Relaxed point defects in BaZnO2 (P3121)

Each is one defect in a periodic cell, named by the atoms that it adds and removes. Nearby atoms may have rearranged, and its site needn't be the most stable one. Unless it was free, the lattice is the bulk crystal's, which may come from another functional.

O in place of one Ba atom (Ba17O37Zn18, charge -1, atomic moments summing to 0.9 μB), loosely relaxed in r2SCAN:
72
Lattice="8.8193 5.0918 0 0 10.1836 0 0 0 13.4599" pbc="T T T"
Zn 1.694 2.941 0.008
Zn 7.612 13.146 0.048
O 3.711 9.527 0.815
O 0.716 4.333 0.875
O 6.718 4.435 0.875
Ba 1.909 6.697 1.079
Ba 7.738 6.907 1.137
Ba 4.864 11.924 1.086
O 1.577 1.45 1.4
O 4.555 6.55 1.384
O 7.489 11.695 1.434
Zn 2.24 10.028 2.106
Zn 5.387 5.056 2.263
Zn 8.295 10.178 2.296
O 1.66 8.478 2.952
O 4.557 3.516 3.064
O 7.353 8.71 3.077
Ba 1.871 3.275 3.442
Ba 4.745 8.375 3.408
O 3.662 10.872 3.412
Ba 7.859 13.557 3.428
O 0.853 5.697 3.614
O 6.7 5.762 3.617
Zn 1.705 7.24 4.516
Zn 7.538 7.259 4.48
Zn 4.655 12.571 4.644
O 4.055 10.662 4.76
O 0.368 2.427 5.378
O 3.407 7.166 5.377
O 6.388 12.408 5.361
Ba 7.945 10.171 5.635
Ba 5.073 5.227 5.717
O 0.353 7.718 5.85
O 3.411 3.223 5.905
O 6.298 7.991 5.886
Zn 1.71 2.908 6.73
Zn 4.578 8.143 6.704
Zn 7.572 13.119 6.798
O 6.78 4.433 7.645
O 0.835 4.454 7.633
Ba 1.915 6.916 7.801
Ba 7.865 6.859 7.825
O 3.831 9.454 7.804
Ba 4.716 11.882 7.801
O 4.559 6.553 8.132
O 7.37 11.635 8.159
O 1.668 1.628 8.256
Zn 2.375 10.173 8.908
Zn 5.411 5.081 8.996
Zn 8.304 10.164 8.962
O 4.61 3.549 9.84
O 1.55 8.705 9.844
O 7.474 8.663 9.832
Ba 1.946 3.416 10.114
Ba 4.837 8.419 10.065
Ba 7.745 13.438 10.106
O 6.726 5.706 10.398
O 0.733 5.776 10.396
O 3.72 10.819 10.414
Zn 1.689 7.22 11.206
Zn 7.576 7.216 11.207
Zn 4.633 12.27 11.223
O 0.468 2.178 12.067
O 3.403 7.178 12.054
O 6.322 12.328 12.144
Ba 5.012 5.069 12.347
Ba 1.974 10.185 12.269
Ba 7.871 10.164 12.347
O 0.488 7.995 12.639
O 6.324 8.01 12.615
O 3.418 2.946 12.65
Zn 4.593 8.041 13.451

O in place of one Zn atom (Ba18O37Zn17, charge +2), loosely relaxed in r2SCAN:
72
Lattice="8.8193 5.0918 0 0 10.1836 0 0 0 13.4599" pbc="T T T"
Zn 7.584 13.153 0.001
O 4.037 9.483 0.682
O 0.869 4.393 0.92
O 6.659 4.39 0.881
Ba 7.75 6.784 1.128
Ba 1.899 6.893 1.119
Ba 4.853 11.866 1.246
O 4.504 6.526 1.331
O 7.521 11.672 1.374
O 1.589 1.254 1.57
Zn 5.333 5.076 2.244
Zn 8.277 10.165 2.23
O 2.227 10.333 2.213
O 1.306 9.386 2.654
O 7.555 8.648 3.098
O 4.547 3.607 3.168
Ba 4.912 8.458 3.228
Ba 1.921 3.388 3.401
Ba 7.718 13.49 3.367
O 6.689 5.75 3.594
O 0.798 5.85 3.572
O 4.099 10.798 3.849
Zn 7.613 7.172 4.481
Zn 4.686 12.398 4.597
Zn 1.696 6.982 4.715
O 3.426 7.374 5.229
O 0.516 2.175 5.316
O 6.405 12.416 5.406
Ba 2.115 10.22 5.531
Ba 5.001 5.167 5.629
Ba 7.802 10.146 5.626
O 0.507 8.05 5.827
O 3.426 3.019 5.905
O 6.363 7.948 5.867
Zn 1.699 2.999 6.727
Zn 4.651 8.101 6.707
Zn 7.642 13.178 6.765
O 6.705 4.424 7.615
O 0.79 4.462 7.557
O 3.749 9.521 7.588
Ba 7.818 6.823 7.845
Ba 1.918 6.869 7.943
Ba 4.864 11.965 7.873
O 1.646 1.501 8.082
O 4.541 6.584 8.073
O 7.537 11.702 8.125
Zn 5.357 5.086 8.971
Zn 2.444 10.181 8.97
Zn 8.315 10.181 8.978
O 7.56 8.652 9.846
O 4.546 3.584 9.863
O 1.65 8.681 9.872
Ba 1.916 3.303 10.032
Ba 4.879 8.385 10.074
Ba 7.812 13.546 10.119
O 6.683 5.765 10.345
O 3.767 10.818 10.348
O 0.813 5.725 10.373
Zn 1.698 7.186 11.236
Zn 7.64 7.173 11.211
Zn 4.66 12.251 11.224
O 3.431 7.163 12.043
O 0.515 2.125 12.127
O 6.369 12.36 12.066
Ba 4.973 4.999 12.326
Ba 7.848 10.194 12.336
Ba 2.127 10.144 12.392
O 0.495 8.002 12.623
O 6.429 7.953 12.589
O 3.426 2.796 12.667
Zn 1.709 3.152 13.291
Zn 4.7 7.923 13.368

O in place of one Zn atom (Ba18O37Zn17, charge -2), loosely relaxed in r2SCAN:
72
Lattice="8.8193 5.0918 0 0 10.1836 0 0 0 13.4599" pbc="T T T"
Zn 4.709 7.717 0.011
Zn 7.538 13.132 0.044
O 4.182 9.474 0.63
O 0.639 4.495 0.82
O 6.714 4.447 0.936
Ba 1.816 6.831 1.148
Ba 7.963 6.776 1.203
O 1.765 1.69 1.323
Ba 4.605 11.957 1.332
O 7.388 11.703 1.437
O 4.392 6.501 1.495
Zn 5.413 5.097 2.303
Zn 8.192 10.167 2.275
O 7.349 8.646 3.063
O 1.702 8.483 3.168
O 4.496 3.699 3.251
Ba 4.642 8.455 3.346
Ba 1.893 3.298 3.383
Ba 7.865 13.49 3.377
O 0.687 5.641 3.713
O 6.774 5.701 3.667
O 3.983 10.839 3.789
Zn 1.691 7.095 4.528
Zn 7.517 7.266 4.488
Zn 4.67 12.371 4.603
O 0.44 2.186 5.33
O 3.388 7.137 5.449
Ba 1.998 10.178 5.389
O 6.41 12.47 5.387
Ba 5.016 5.11 5.625
Ba 7.77 10.211 5.652
O 6.29 8.018 5.887
O 3.396 3 5.97
O 0.51 7.975 5.96
Zn 1.644 2.957 6.756
Zn 4.586 8.082 6.776
Zn 7.605 13.202 6.784
O 3.654 9.575 7.52
O 0.704 4.419 7.626
O 6.706 4.487 7.615
Ba 1.909 6.812 7.885
Ba 7.729 6.912 7.899
Ba 4.809 11.961 7.908
O 7.438 11.688 8.141
O 1.502 1.532 8.162
O 4.556 6.681 8.224
Zn 2.348 10.189 8.932
Zn 5.37 5.121 8.992
Zn 8.238 10.187 9.048
O 4.542 3.621 9.827
O 1.713 8.628 9.87
O 7.344 8.712 9.904
Ba 1.927 3.373 10.132
Ba 7.863 13.531 10.075
O 6.775 5.708 10.312
Ba 4.727 8.492 10.251
O 3.676 10.953 10.253
O 0.675 5.762 10.455
Zn 7.626 7.163 11.212
Zn 1.641 7.189 11.316
Zn 4.628 12.252 11.286
O 0.536 2.18 12.017
O 6.396 12.525 11.987
O 3.391 7.087 12.112
Ba 5.089 4.983 12.307
Ba 7.584 10.126 12.43
O 3.399 3.035 12.55
Ba 2.068 10.259 12.506
O 6.445 7.674 12.706
O 0.476 8.113 12.677
O 4.706 10.149 12.835
Zn 1.692 3.106 13.446

O in place of one Zn atom (Ba18O37Zn17, charge -4), loosely relaxed in r2SCAN:
72
Lattice="8.8193 5.0918 0 0 10.1836 0 0 0 13.4599" pbc="T T T"
Zn 1.73 3.082 0.057
O 0.729 4.541 0.836
O 6.844 4.457 0.955
O 3.565 9.104 1.082
Ba 7.995 6.769 1.245
Ba 1.875 7.036 1.186
Ba 4.531 11.521 1.382
O 7.355 11.659 1.355
O 1.802 1.74 1.477
O 4.231 6.155 1.465
Zn 8.221 10.166 2.229
Zn 5.413 4.949 2.257
O 7.306 8.672 3.024
O 4.654 3.46 3.214
Ba 2.008 3.53 3.341
Ba 4.61 8.204 3.26
O 1.505 8.535 3.341
Ba 7.763 13.413 3.347
O 6.738 5.693 3.66
O 0.559 5.7 3.771
O 4.23 10.603 4.011
Zn 7.539 7.27 4.431
Zn 1.593 7.107 4.638
Zn 4.686 12.292 4.657
O 0.492 2.237 5.185
Ba 2.026 10.186 5.341
O 3.364 7.023 5.439
O 6.41 12.541 5.486
Ba 5.103 5.08 5.648
Ba 7.64 10.205 5.637
O 3.375 3.049 5.917
O 6.316 7.947 5.864
O 0.582 7.961 6.168
Zn 1.606 2.975 6.683
Zn 4.569 8.113 6.665
Zn 7.647 13.176 6.877
O 3.726 9.623 7.485
O 0.628 4.407 7.561
O 6.756 4.504 7.669
Ba 2.026 6.693 7.939
Ba 7.7 6.964 7.916
O 1.445 1.502 8.023
Ba 4.751 12.105 7.968
O 4.68 6.761 8.14
O 7.347 11.669 8.226
Zn 2.318 10.19 8.831
Zn 5.369 5.208 9.035
Zn 8.283 10.212 9.056
O 4.313 3.831 9.707
O 1.716 8.631 9.778
O 7.445 8.712 9.949
Ba 4.767 8.672 10.114
O 3.514 11.119 10.142
Ba 7.895 13.622 10.068
Ba 1.904 3.234 10.181
O 0.791 5.755 10.403
O 6.758 5.767 10.352
Zn 1.706 7.212 11.27
Zn 7.59 7.186 11.315
Zn 4.677 11.976 11.497
O 6.428 12.697 11.882
O 3.478 7.28 11.977
O 0.511 2.108 12.143
Ba 4.963 5.079 12.42
O 4.996 10.203 12.36
Ba 7.668 10.193 12.385
Ba 2.165 10.212 12.5
O 3.42 2.922 12.604
O 0.477 8.108 12.595
O 6.456 7.678 12.836
Zn 4.727 8.358 13.266
Zn 7.517 13.141 13.449

O in place of one Zn atom (Ba18O37Zn17, charge +1, atomic moments summing to 0.9 μB), loosely relaxed in r2SCAN:
72
Lattice="8.8193 5.0918 0 0 10.1836 0 0 0 13.4599" pbc="T T T"
Zn 7.583 13.146 0.003
O 4.022 9.505 0.682
O 0.87 4.396 0.915
O 6.667 4.392 0.884
Ba 7.747 6.787 1.127
Ba 1.903 6.901 1.119
Ba 4.839 11.856 1.24
O 4.499 6.528 1.336
O 7.507 11.665 1.377
O 1.561 1.251 1.564
Zn 5.326 5.074 2.241
Zn 8.284 10.163 2.228
O 2.198 10.329 2.216
O 1.279 9.38 2.663
O 7.553 8.651 3.098
O 4.547 3.595 3.158
Ba 4.902 8.468 3.23
Ba 1.924 3.379 3.399
Ba 7.705 13.485 3.37
O 6.686 5.749 3.594
O 0.808 5.85 3.568
O 4.085 10.774 3.864
Zn 7.609 7.172 4.483
Zn 4.691 12.382 4.597
Zn 1.699 6.994 4.711
O 3.441 7.361 5.218
O 0.517 2.179 5.313
O 6.419 12.425 5.405
Ba 2.112 10.221 5.534
Ba 5.009 5.155 5.633
Ba 7.802 10.156 5.629
O 0.531 8.057 5.838
O 3.43 3.033 5.905
O 6.371 7.967 5.871
Zn 1.7 3.005 6.724
Zn 4.653 8.104 6.702
Zn 7.647 13.182 6.765
O 6.719 4.441 7.617
O 0.794 4.471 7.557
O 3.755 9.527 7.587
Ba 7.819 6.832 7.852
Ba 1.921 6.87 7.942
Ba 4.867 11.965 7.869
O 1.646 1.504 8.083
O 4.543 6.586 8.074
O 7.528 11.702 8.128
Zn 5.368 5.09 8.974
Zn 2.443 10.18 8.973
Zn 8.313 10.176 8.979
O 7.53 8.654 9.84
O 4.548 3.584 9.857
O 1.637 8.68 9.87
Ba 1.925 3.304 10.031
Ba 4.878 8.385 10.077
Ba 7.811 13.535 10.112
O 0.818 5.705 10.38
O 6.695 5.747 10.351
O 3.768 10.813 10.356
Zn 1.699 7.177 11.234
Zn 7.641 7.173 11.211
Zn 4.661 12.252 11.226
O 3.437 7.159 12.036
O 0.533 2.126 12.113
O 6.375 12.353 12.061
Ba 4.979 5.01 12.323
Ba 7.843 10.186 12.328
Ba 2.121 10.145 12.389
O 6.439 7.934 12.599
O 0.5 7.999 12.63
O 3.439 2.811 12.679
Zn 1.71 3.157 13.281
Zn 4.699 7.942 13.372

O in place of one Zn atom (Ba18O37Zn17, charge -1, atomic moments summing to 0.9 μB), relaxed in r2SCAN:
72
Lattice="8.8193 5.0918 0 0 10.1836 0 0 0 13.4599" pbc="T T T"
Zn 4.708 7.73 0.018
Zn 7.561 13.139 0.037
O 4.182 9.489 0.629
O 0.653 4.407 0.858
O 6.711 4.43 0.941
Ba 1.816 6.813 1.157
Ba 7.924 6.781 1.218
O 1.8 1.707 1.286
Ba 4.665 11.963 1.311
O 7.426 11.679 1.412
O 4.404 6.521 1.515
Zn 5.411 5.101 2.31
Zn 8.193 10.16 2.287
O 7.343 8.661 3.076
O 4.519 3.687 3.249
O 1.695 8.49 3.162
Ba 1.921 3.334 3.413
Ba 4.629 8.501 3.354
Ba 7.849 13.486 3.382
O 0.7 5.685 3.69
O 6.786 5.705 3.662
O 3.885 10.89 3.752
Zn 1.686 7.109 4.538
Zn 7.512 7.269 4.495
Zn 4.66 12.359 4.607
O 0.44 2.21 5.323
O 3.375 7.16 5.43
Ba 1.992 10.188 5.435
O 6.4 12.442 5.387
Ba 5.005 5.122 5.624
Ba 7.806 10.201 5.673
O 0.502 7.973 5.948
O 6.283 8.026 5.886
O 3.39 3.009 5.967
Zn 1.641 2.968 6.757
Zn 4.585 8.08 6.777
Zn 7.599 13.193 6.781
O 3.658 9.569 7.526
O 0.716 4.419 7.646
O 6.695 4.47 7.619
Ba 1.899 6.815 7.889
Ba 7.725 6.912 7.893
Ba 4.804 11.97 7.903
O 1.497 1.509 8.133
O 7.44 11.683 8.141
O 4.549 6.661 8.21
Zn 2.353 10.185 8.931
Zn 5.369 5.114 8.998
Zn 8.236 10.186 9.054
O 4.535 3.625 9.857
O 1.709 8.635 9.886
O 7.351 8.706 9.909
Ba 1.918 3.361 10.088
Ba 7.851 13.518 10.081
Ba 4.726 8.481 10.235
O 6.775 5.708 10.317
O 3.676 10.956 10.252
O 0.678 5.752 10.464
Zn 7.628 7.164 11.212
Zn 1.648 7.176 11.312
Zn 4.631 12.25 11.282
O 0.541 2.186 12.027
O 6.382 12.526 12.009
O 3.39 7.085 12.13
Ba 5.1 4.989 12.309
Ba 7.576 10.133 12.417
Ba 2.093 10.233 12.442
O 3.385 3.013 12.581
O 6.449 7.663 12.715
O 0.492 8.104 12.679
O 4.707 10.145 12.823
Zn 1.682 3.11 13.398

O in place of one Zn atom (Ba18O37Zn17, charge -3, atomic moments summing to 0.9 μB), relaxed in r2SCAN:
72
Lattice="8.8193 5.0918 0 0 10.1836 0 0 0 13.4599" pbc="T T T"
Zn 1.708 3.086 0.034
Zn 7.519 13.094 0.037
O 0.733 4.555 0.832
O 6.805 4.441 0.935
O 3.588 9.193 1.027
Ba 7.915 6.801 1.207
Ba 1.938 6.96 1.163
O 4.501 6.449 1.347
O 1.725 1.711 1.417
Ba 4.524 11.64 1.36
O 7.33 11.657 1.416
Zn 5.401 5.037 2.243
Zn 8.235 10.181 2.247
O 7.362 8.67 3.068
O 4.537 3.601 3.185
Ba 4.646 8.312 3.327
O 1.614 8.519 3.26
Ba 7.83 13.477 3.342
Ba 1.907 3.402 3.375
O 6.731 5.708 3.661
O 0.631 5.682 3.752
O 4.164 10.71 3.932
Zn 7.533 7.257 4.473
Zn 1.64 7.111 4.589
Zn 4.689 12.368 4.604
O 0.464 2.18 5.282
O 3.378 7.077 5.444
Ba 2.042 10.185 5.357
O 6.42 12.548 5.418
Ba 5.063 5.093 5.642
Ba 7.689 10.22 5.634
O 3.39 3.026 5.935
O 6.306 7.976 5.893
O 0.554 8.002 6.054
Zn 1.632 2.975 6.719
Zn 4.576 8.08 6.731
Zn 7.637 13.207 6.822
O 3.693 9.576 7.531
O 0.666 4.422 7.57
O 6.736 4.499 7.65
Ba 1.941 6.765 7.902
Ba 7.731 6.933 7.905
Ba 4.782 12.023 7.931
O 1.496 1.529 8.099
O 4.597 6.683 8.178
O 7.402 11.682 8.167
Zn 2.307 10.176 8.883
Zn 5.361 5.144 9.026
Zn 8.276 10.2 9.04
O 4.513 3.66 9.818
O 1.662 8.636 9.823
O 7.383 8.725 9.898
Ba 7.826 13.559 10.087
Ba 1.971 3.3 10.158
Ba 4.742 8.576 10.161
O 3.565 11.046 10.198
O 6.761 5.75 10.34
O 0.766 5.741 10.41
Zn 7.616 7.199 11.238
Zn 1.677 7.196 11.285
Zn 4.646 12.022 11.463
O 3.437 7.213 12.037
O 6.416 12.534 11.958
O 0.522 2.183 12.07
Ba 5.018 5.061 12.382
Ba 7.676 10.155 12.394
Ba 2.081 10.218 12.515
O 4.845 10.151 12.492
O 3.423 2.955 12.61
O 0.465 8.062 12.644
O 6.446 7.719 12.731
Zn 4.718 8.2 13.353

Ba in place of one O atom (Ba19O35Zn18, charge +2), loosely relaxed in r2SCAN:
72
Lattice="8.8193 5.0918 0 0 10.1836 0 0 0 13.4599" pbc="T T T"
Zn 1.766 2.557 0.41
O 6.451 4.266 0.569
O 3.782 9.648 0.884
O 0.855 4.266 0.982
Ba 0.08 9.817 1.007
Ba 1.989 6.769 1.118
Ba 4.976 12.02 1.149
Ba 7.416 7.52 1.177
O 7.683 11.811 1.349
O 4.65 6.696 1.4
Zn 5.505 5.128 2.156
Zn 2.538 10.655 2.198
Zn 8.378 10.284 2.292
O 1.612 8.877 2.966
O 4.773 3.678 3.19
O 7.355 8.963 3.243
O 7.115 5.752 3.266
Ba 4.713 8.573 3.423
Ba 2.068 3.609 3.548
O 0.802 5.898 3.645
Ba 7.685 13.316 3.617
O 3.783 10.98 3.67
Zn 7.658 7.252 4.387
Zn 1.715 7.379 4.441
Zn 4.661 12.385 4.596
O 0.528 2.343 5.299
O 3.418 7.227 5.291
O 6.349 12.263 5.495
Ba 5.125 5.196 5.588
Ba 1.949 10.297 5.554
Ba 7.895 10.102 5.71
O 6.376 7.829 5.809
O 3.474 3.127 5.91
O 0.472 8.098 5.862
Zn 4.668 8.079 6.671
Zn 1.766 3.031 6.773
Zn 7.634 13.105 6.832
O 3.8 9.585 7.421
O 0.842 4.443 7.643
O 6.726 4.419 7.631
Ba 1.975 6.824 7.811
Ba 7.844 6.834 7.866
Ba 4.872 12.007 7.863
O 1.646 1.498 8.067
O 4.612 6.641 8.086
O 7.535 11.652 8.203
Zn 2.51 10.133 8.827
Zn 5.358 5.106 8.953
Zn 8.402 10.168 9.039
O 1.647 8.695 9.765
O 4.487 3.657 9.871
Ba 5.052 8.446 10.022
O 7.796 8.555 9.963
Ba 1.88 3.218 10.147
Ba 7.818 13.578 10.061
O 3.86 10.847 10.174
O 0.965 5.696 10.391
O 6.634 5.761 10.387
Zn 1.711 7.258 11.167
Zn 4.648 12.317 11.163
Zn 7.63 7.066 11.358
O 6.395 12.024 11.854
O 3.389 7.402 12.078
Ba 2.373 10.163 12.098
Ba 4.764 5.141 12.222
Ba 8.109 10.097 12.273
O 6.273 8.156 12.47
O 0.331 1.715 12.552
O 3.332 2.737 12.605
O 0.458 8.078 12.592
Zn 7.412 12.914 13.181
Zn 4.594 8.165 13.438

Ba in place of one O atom (Ba19O35Zn18, charge +4), loosely relaxed in r2SCAN:
72
Lattice="8.8193 5.0918 0 0 10.1836 0 0 0 13.4599" pbc="T T T"
O 6.722 4.499 0.737
O 3.454 9.68 0.667
O 0.766 4.254 0.978
Ba 0.353 10.024 0.99
Ba 1.964 6.692 1.093
Ba 4.888 11.965 1.101
Ba 7.284 7.498 1.152
O 7.502 11.696 1.344
O 4.635 6.771 1.441
Zn 5.454 5.139 2.191
Zn 8.301 10.291 2.335
Zn 2.9 9.838 2.451
O 4.661 3.608 3.041
O 1.52 8.712 2.994
O 7.537 8.837 3.295
O 6.897 5.793 3.447
Ba 2 3.56 3.508
Ba 7.675 13.374 3.539
O 0.824 5.841 3.619
O 3.893 10.859 3.617
Ba 5.016 8.319 3.682
Zn 7.744 7.156 4.494
Zn 1.717 7.265 4.51
Zn 4.672 12.38 4.509
O 0.612 2.227 5.297
O 3.422 7.203 5.36
O 6.353 12.308 5.425
Ba 2.025 10.227 5.622
Ba 5.094 5.12 5.665
Ba 7.913 10.137 5.717
O 3.451 3.048 5.813
O 0.481 8.083 5.842
O 6.414 7.842 5.887
Zn 1.774 3.001 6.737
Zn 4.696 8.007 6.779
Zn 7.639 13.143 6.787
O 3.844 9.557 7.444
O 0.861 4.421 7.645
O 6.759 4.425 7.652
Ba 1.935 6.853 7.828
Ba 4.902 11.994 7.814
Ba 7.886 6.827 7.909
O 1.697 1.506 8.082
O 4.561 6.568 8.117
O 7.539 11.674 8.146
Zn 2.564 10.139 8.803
Zn 5.419 5.106 8.979
Zn 8.343 10.191 9.009
O 1.684 8.724 9.795
O 4.522 3.67 9.86
Ba 1.937 3.417 9.96
Ba 4.982 8.382 10.024
O 7.727 8.615 9.953
O 3.969 10.841 10.14
Ba 7.834 13.565 10.051
O 0.815 5.789 10.418
O 6.698 5.779 10.413
Zn 4.675 12.338 11.092
Zn 1.692 7.269 11.211
Zn 7.605 7.182 11.333
Ba 2.268 10.276 11.874
O 6.323 12.323 12.025
O 3.375 7.235 12.083
Ba 7.865 10.25 12.237
Ba 4.933 5.108 12.259
O 6.184 8.234 12.49
O 0.305 1.848 12.56
O 3.317 2.774 12.565
O 0.495 8.176 12.714
Zn 1.638 3.116 13.268
Zn 4.472 8.156 13.398
Zn 7.468 13.065 13.357

Ba in place of one O atom (Ba19O35Zn18, charge -2), loosely relaxed in r2SCAN:
72
Lattice="8.8193 5.0918 0 0 10.1836 0 0 0 13.4599" pbc="T T T"
Zn 1.718 2.856 0.204
O 3.555 9.615 0.447
O 0.744 4.579 0.671
O 6.966 4.604 0.872
Ba 7.544 7.216 0.921
Ba 4.763 11.902 0.887
Ba 2.054 6.721 1.108
O 4.671 6.557 1.224
O 7.403 11.757 1.329
Ba 1.076 9.993 1.456
Zn 8.288 10.248 2.136
Zn 5.483 5.048 2.212
O 4.68 3.436 2.94
O 7.492 8.744 3.001
O 2.161 8.624 3.23
Zn 3.278 10.547 3.268
Ba 1.932 3.509 3.435
O 0.694 5.902 3.543
Ba 7.709 13.423 3.461
Ba 5.004 8.028 3.602
O 6.437 5.79 3.744
Zn 8.303 6.633 3.89
Zn 4.662 12.27 4.447
Zn 1.736 7.203 4.525
O 4.52 10.339 4.839
Ba 7.656 9.993 5.448
O 6.346 12.597 5.395
O 0.35 2.454 5.496
O 3.34 6.919 5.51
O 3.382 2.99 5.783
Ba 5.081 5.019 5.787
Ba 1.822 10.275 5.771
O 0.49 8.077 5.861
O 6.238 7.961 6.046
Zn 1.735 3.127 6.735
Zn 4.518 8.025 6.743
Zn 7.623 13.159 6.769
O 0.791 4.531 7.617
O 3.518 9.368 7.633
Ba 4.806 11.759 7.629
O 6.923 4.529 7.688
Ba 1.866 6.883 7.845
Ba 7.807 6.972 7.767
O 7.387 11.716 8.109
O 1.678 1.638 8.167
O 4.457 6.523 8.194
Zn 2.394 10.236 8.94
Zn 8.25 10.235 8.914
Zn 5.438 5.098 8.968
O 4.582 3.509 9.578
O 7.408 8.745 9.752
O 1.571 8.773 9.879
Ba 4.793 8.361 10.034
Ba 7.783 13.551 10.016
Ba 1.94 3.542 10.099
O 3.903 10.829 10.203
O 0.687 5.896 10.345
O 6.648 5.747 10.426
Zn 4.691 12.376 11.034
Zn 7.545 7.288 11.1
Zn 1.645 7.291 11.271
Ba 2.06 10.439 11.936
O 0.397 2.286 11.99
O 3.394 7.051 11.985
O 6.367 12.502 12.015
Ba 7.853 10.262 12.243
O 3.38 2.995 12.35
Ba 5.03 5.056 12.361
O 6.214 8.198 12.405
O 0.577 8.163 12.728
Zn 4.513 8.11 13.312
Zn 7.593 13.191 13.448

Ba in place of one O atom (Ba19O35Zn18, charge +3, atomic moments summing to 0.5 μB), loosely relaxed in r2SCAN:
72
Lattice="8.8193 5.0918 0 0 10.1836 0 0 0 13.4599" pbc="T T T"
Zn 1.672 2.924 0.009
O 6.523 4.344 0.613
O 3.696 9.663 0.816
O 0.79 4.311 0.948
Ba 0.138 9.929 1.021
Ba 1.993 6.757 1.12
Ba 4.914 12.034 1.14
Ba 7.355 7.572 1.163
O 4.665 6.734 1.432
O 7.568 11.766 1.369
Zn 5.506 5.134 2.166
Zn 8.348 10.314 2.323
Zn 2.686 10.251 2.372
O 1.575 8.768 2.976
O 4.738 3.667 3.16
O 7.125 5.762 3.246
O 7.441 8.92 3.277
Ba 2.034 3.536 3.502
Ba 4.857 8.46 3.543
O 0.838 5.848 3.639
Ba 7.686 13.326 3.599
O 3.862 10.892 3.71
Zn 7.699 7.197 4.41
Zn 1.726 7.306 4.487
Zn 4.676 12.381 4.575
O 0.555 2.293 5.3
O 3.427 7.219 5.332
O 6.359 12.26 5.476
Ba 5.097 5.158 5.617
Ba 1.978 10.25 5.617
Ba 7.918 10.103 5.708
O 6.376 7.808 5.804
O 3.461 3.091 5.867
O 0.481 8.07 5.861
Zn 1.763 3.012 6.743
Zn 4.684 8.046 6.721
Zn 7.636 13.105 6.815
O 3.82 9.557 7.46
O 6.743 4.417 7.627
O 0.863 4.427 7.655
Ba 1.965 6.838 7.837
Ba 4.881 11.991 7.839
Ba 7.85 6.83 7.87
O 1.655 1.48 8.052
O 4.603 6.608 8.101
O 7.526 11.66 8.188
Zn 2.523 10.139 8.839
Zn 5.397 5.098 8.958
Zn 8.375 10.181 9.02
O 1.663 8.712 9.807
O 4.497 3.665 9.856
O 7.761 8.584 9.95
Ba 1.899 3.298 10.024
Ba 5.005 8.425 10.019
Ba 7.831 13.577 10.058
O 3.882 10.855 10.171
O 0.899 5.736 10.404
O 6.675 5.765 10.39
Zn 4.655 12.335 11.122
Zn 1.691 7.261 11.206
Zn 7.615 7.125 11.336
O 6.359 12.155 11.921
Ba 2.343 10.192 12.039
O 3.375 7.354 12.094
Ba 4.838 5.148 12.215
Ba 7.974 10.177 12.235
O 6.229 8.179 12.456
O 0.316 1.778 12.559
O 3.33 2.781 12.575
O 0.471 8.123 12.665
Zn 7.433 12.974 13.259
Zn 4.557 8.153 13.434

Ba in place of one O atom (Ba19O35Zn18, charge -1, atomic moments summing to 0.4 μB), loosely relaxed in r2SCAN:
72
Lattice="8.8193 5.0918 0 0 10.1836 0 0 0 13.4599" pbc="T T T"
Zn 1.721 2.816 0.253
O 3.519 9.546 0.516
O 0.673 4.516 0.736
O 6.968 4.593 0.812
Ba 4.786 11.884 0.868
Ba 1.999 6.662 1.05
Ba 7.532 7.203 0.996
O 4.634 6.528 1.242
O 7.424 11.748 1.304
Ba 1.058 9.973 1.452
Zn 5.51 5.031 2.164
Zn 8.224 10.224 2.173
O 4.723 3.459 2.975
O 7.382 8.75 3.086
O 1.89 8.509 3.217
Zn 3.194 10.801 3.294
Ba 4.749 8.171 3.425
Ba 7.734 13.354 3.426
Ba 1.92 3.575 3.478
O 6.747 5.724 3.55
O 0.554 5.83 3.65
Zn 7.702 7.18 4.36
Zn 4.682 12.35 4.516
Zn 1.698 7.098 4.553
O 4.463 10.417 4.832
O 0.452 2.303 5.438
O 3.397 6.986 5.423
O 6.373 12.632 5.427
Ba 7.583 10.167 5.551
Ba 5.192 5.095 5.657
O 3.407 3.146 5.797
O 6.335 7.829 5.795
Ba 1.809 10.156 5.783
O 0.512 7.935 5.954
Zn 4.63 8.052 6.645
Zn 1.74 3.107 6.731
Zn 7.643 13.164 6.826
O 0.712 4.497 7.553
O 3.678 9.395 7.6
O 6.937 4.549 7.67
Ba 4.765 11.879 7.675
Ba 1.993 6.777 7.846
Ba 7.836 6.988 7.824
O 1.7 1.602 8.14
O 4.638 6.596 8.08
O 7.332 11.703 8.15
Zn 5.449 5.103 8.932
Zn 2.465 10.195 8.898
Zn 8.257 10.243 8.928
O 4.521 3.597 9.633
O 1.637 8.723 9.811
O 7.492 8.721 9.809
Ba 4.861 8.372 10.016
Ba 7.832 13.569 10.022
Ba 1.882 3.474 10.153
O 3.918 10.835 10.189
O 0.737 5.857 10.324
O 6.667 5.758 10.39
Zn 4.693 12.382 11.03
Zn 7.568 7.245 11.168
Zn 1.686 7.267 11.218
Ba 2.099 10.383 11.929
O 3.423 7.059 11.959
O 6.383 12.483 11.979
O 0.41 2.183 12.076
Ba 7.856 10.25 12.236
Ba 5.033 5.046 12.319
O 3.378 2.963 12.366
O 6.243 8.176 12.457
O 0.591 8.132 12.679
Zn 4.513 8.091 13.301
Zn 7.603 13.185 13.402
